Relaxed structures from a DFT study of these cases:
- Zn in place of one Si atom in the top plane of the Si-terminated PtSi(011) surface; axes b < a < c
- Zn in place of one Si atom 1.9 Å below the Si-terminated PtSi(011) surface; axes b < a < c
- Zn in place of one Si atom 3.1 Å below the Si-terminated PtSi(011) surface; axes b < a < c
- Zn in place of one Si atom 5.1 Å below the Si-terminated PtSi(011) surface; axes b < a < c

They can include metastable forms, forms that only their symmetry keeps from distorting, and reference structures, such as a clean host or a free molecule. Many lattices were held, and may come from another functional. Learned potentials proposed many of the starting structures, and made any amorphous part.

A slab (32 Pt, 31 Si and 1 Zn atoms), relaxed in rev-vdW-DF2 with the first 20 atoms held:
64
Lattice="8.9815 0 0 -1.863 8.7861 0 0 0 24.9" pbc="T T F"
Si 0.197 2.176 5.5
Si 5.962 3.749 5.5
Si 3.756 6.569 5.5
Si 0.54 8.143 5.5
Pt 2.426 1.629 6.359
Pt 6.959 1.682 6.359
Pt 5.985 6.022 6.359
Pt 1.537 6.075 6.359
Pt -0.69 4.241 6.709
Pt 3.758 4.189 6.709
Pt -1.664 8.582 6.709
Pt 2.869 8.634 6.709
Si 4.755 2.121 7.567
Si 1.539 3.695 7.567
Si -0.667 6.514 7.567
Si 5.098 8.088 7.567
Si 1.659 0.991 8.597
Si 7.425 2.565 8.597
Si 5.218 5.384 8.597
Si 2.002 6.958 8.597
Pt 3.856 0.464 9.518
Pt 8.396 0.515 9.512
Pt 2.974 4.906 9.512
Pt 7.421 4.864 9.507
Pt 5.196 3.041 9.796
Pt 0.727 3.071 9.796
Pt -0.237 7.437 9.808
Pt 4.284 7.463 9.796
Si 6.168 0.952 10.629
Si 2.972 2.557 10.634
Si 0.747 5.349 10.626
Si 6.528 6.953 10.647
Si -0.144 1.411 11.741
Si 6.626 4.24 11.731
Si 3.427 5.821 11.728
Si 1.192 8.628 11.738
Pt -0.132 3.699 12.597
Pt 4.397 3.76 12.606
Pt 3.419 8.091 12.607
Pt -1.025 8.154 12.675
Pt 2.158 1.918 12.816
Pt 6.62 1.88 12.814
Pt 1.205 6.276 12.805
Pt 5.729 6.303 12.845
Si 4.4 1.452 13.723
Si 2.123 4.175 13.724
Si -1 5.84 13.746
Si 5.672 8.566 13.743
Si 7.984 3.151 14.881
Si 4.776 4.757 14.904
Si 2.554 7.552 14.902
Si 1.197 0.33 14.996
Pt 5.676 2.624 15.594
Pt 1.281 2.68 15.625
Pt 0.333 6.979 15.59
Pt 4.784 7.097 15.616
Pt 3.463 0.861 15.824
Pt 7.915 0.907 15.783
Pt 2.544 5.217 15.816
Pt 7.041 5.174 15.807
Si 5.722 0.335 16.722
Si 0.281 4.744 16.726
Si 3.514 3.152 16.767
Zn 7.054 7.52 16.763

A slab (32 Pt, 31 Si and 1 Zn atoms), relaxed in rev-vdW-DF2 with the first 20 atoms held:
64
Lattice="8.9815 0 0 -1.863 8.7861 0 0 0 24.9" pbc="T T F"
Si 0.197 2.176 5.5
Si 5.962 3.749 5.5
Si 3.756 6.569 5.5
Si 0.54 8.143 5.5
Pt 2.426 1.629 6.359
Pt 6.959 1.682 6.359
Pt 5.985 6.022 6.359
Pt 1.537 6.075 6.359
Pt -0.69 4.241 6.709
Pt 3.758 4.189 6.709
Pt -1.664 8.582 6.709
Pt 2.869 8.634 6.709
Si 4.755 2.121 7.567
Si 1.539 3.695 7.567
Si -0.667 6.514 7.567
Si 5.098 8.088 7.567
Si 1.659 0.991 8.597
Si 7.425 2.565 8.597
Si 5.218 5.384 8.597
Si 2.002 6.958 8.597
Pt 3.862 0.471 9.537
Pt 8.39 0.52 9.515
Pt 2.972 4.91 9.515
Pt 7.418 4.859 9.537
Pt -0.221 7.435 9.747
Pt 5.191 3.047 9.791
Pt 0.723 3.074 9.802
Pt 4.282 7.469 9.803
Si 6.163 0.958 10.641
Si 2.973 2.566 10.634
Si 0.742 5.353 10.628
Si 6.524 6.944 10.635
Si 3.411 5.835 11.742
Si -0.143 1.44 11.751
Si 6.62 4.241 11.757
Si 1.183 8.65 11.76
Pt -1.074 8.093 12.46
Pt -0.146 3.714 12.644
Pt 4.391 3.778 12.633
Pt 3.409 8.109 12.645
Pt 6.607 1.887 12.818
Pt 2.159 1.952 12.81
Pt 1.193 6.286 12.807
Pt 5.695 6.305 12.849
Si 4.382 1.468 13.749
Si -1.006 5.891 13.743
Si 5.724 8.588 13.729
Si 2.105 4.19 13.77
Zn 1.234 0.384 14.801
Si 7.995 3.145 14.943
Si 4.779 4.767 14.913
Si 2.533 7.574 14.947
Pt 5.701 2.661 15.618
Pt 4.826 7.093 15.633
Pt 1.278 2.766 15.672
Pt 0.306 6.946 15.663
Pt 7.872 0.866 15.84
Pt 2.577 5.268 15.848
Pt 7.023 5.254 15.822
Pt 3.511 0.874 15.86
Si 7.105 7.611 16.583
Si 5.696 0.351 16.784
Si 3.511 3.161 16.765
Si 0.301 4.737 16.769

A slab (32 Pt, 31 Si and 1 Zn atoms), relaxed in rev-vdW-DF2 with the first 20 atoms held:
64
Lattice="8.9815 0 0 -1.863 8.7861 0 0 0 24.9" pbc="T T F"
Si 0.197 2.176 5.5
Si 5.962 3.749 5.5
Si 3.756 6.569 5.5
Si 0.54 8.143 5.5
Pt 2.426 1.629 6.359
Pt 6.959 1.682 6.359
Pt 5.985 6.022 6.359
Pt 1.537 6.075 6.359
Pt -0.69 4.241 6.709
Pt 3.758 4.189 6.709
Pt -1.664 8.582 6.709
Pt 2.869 8.634 6.709
Si 4.755 2.121 7.567
Si 1.539 3.695 7.567
Si -0.667 6.514 7.567
Si 5.098 8.088 7.567
Si 1.659 0.991 8.597
Si 7.425 2.565 8.597
Si 5.218 5.384 8.597
Si 2.002 6.958 8.597
Pt 3.86 0.47 9.508
Pt 8.391 0.519 9.51
Pt 2.97 4.908 9.503
Pt 7.422 4.86 9.51
Pt 5.198 3.037 9.798
Pt 0.731 3.072 9.8
Pt -0.222 7.44 9.798
Pt 4.288 7.468 9.784
Si 0.746 5.353 10.634
Si 6.534 6.95 10.632
Si 6.141 0.943 10.678
Si 2.985 2.557 10.653
Si -0.159 1.432 11.723
Si 6.613 4.239 11.73
Si 3.411 5.827 11.715
Si 1.214 8.675 11.77
Pt -0.152 3.755 12.608
Pt 4.38 3.799 12.579
Pt -1.026 8.142 12.61
Pt 3.431 8.06 12.58
Pt 2.046 1.926 12.762
Pt 6.691 1.899 12.82
Pt 1.207 6.274 12.819
Pt 5.734 6.315 12.821
Zn 4.377 1.467 13.748
Si 2.144 4.155 13.695
Si -1.013 5.854 13.726
Si 5.65 8.572 13.71
Si 1.231 0.35 14.902
Si 7.958 3.133 14.91
Si 4.784 4.696 14.887
Si 2.543 7.579 14.896
Pt 1.277 2.672 15.592
Pt 0.281 6.992 15.61
Pt 4.821 7.051 15.61
Pt 5.716 2.609 15.728
Pt 7.939 0.825 15.798
Pt 2.525 5.237 15.777
Pt 7.02 5.242 15.811
Pt 3.429 0.817 15.97
Si 5.702 0.303 16.724
Si 3.489 3.151 16.721
Si 0.288 4.716 16.738
Si 7.059 7.54 16.753

A slab (32 Pt, 31 Si and 1 Zn atoms), relaxed in rev-vdW-DF2 with the first 20 atoms held:
64
Lattice="8.9815 0 0 -1.863 8.7861 0 0 0 24.9" pbc="T T F"
Si 0.197 2.176 5.5
Si 5.962 3.749 5.5
Si 3.756 6.569 5.5
Si 0.54 8.143 5.5
Pt 2.426 1.629 6.359
Pt 6.959 1.682 6.359
Pt 5.985 6.022 6.359
Pt 1.537 6.075 6.359
Pt -0.69 4.241 6.709
Pt 3.758 4.189 6.709
Pt -1.664 8.582 6.709
Pt 2.869 8.634 6.709
Si 4.755 2.121 7.567
Si 1.539 3.695 7.567
Si -0.667 6.514 7.567
Si 5.098 8.088 7.567
Si 1.659 0.991 8.597
Si 7.425 2.565 8.597
Si 5.218 5.384 8.597
Si 2.002 6.958 8.597
Pt 3.899 0.515 9.385
Pt 8.39 0.526 9.521
Pt 2.964 4.908 9.52
Pt 7.417 4.855 9.511
Pt 0.737 3.086 9.798
Pt 5.191 3.058 9.81
Pt -0.243 7.431 9.76
Pt 4.286 7.463 9.795
Si 6.136 0.941 10.643
Si 0.74 5.375 10.64
Si 6.534 6.952 10.647
Si 2.969 2.489 10.65
Si -0.131 1.422 11.74
Si 6.599 4.223 11.721
Si 3.387 5.839 11.741
Zn 1.201 8.595 11.685
Pt -0.174 3.7 12.611
Pt 4.366 3.758 12.61
Pt -1.112 8.142 12.65
Pt 3.508 8.083 12.661
Pt 6.612 1.893 12.822
Pt 1.197 6.242 12.843
Pt 5.714 6.252 12.83
Pt 2.119 1.95 12.861
Si 4.37 1.401 13.663
Si 2.099 4.171 13.73
Si -1.023 5.835 13.721
Si 5.685 8.561 13.726
Si 1.196 0.355 14.891
Si 7.95 3.151 14.911
Si 4.741 4.733 14.902
Si 2.512 7.535 14.876
Pt 5.672 2.602 15.592
Pt 1.24 2.68 15.641
Pt 0.249 7 15.605
Pt 4.8 7.074 15.604
Pt 7.917 0.842 15.81
Pt 3.443 0.857 15.795
Pt 2.489 5.232 15.811
Pt 6.992 5.25 15.808
Si 5.673 0.321 16.742
Si 3.481 3.149 16.754
Si 0.247 4.727 16.778
Si 7.036 7.549 16.764
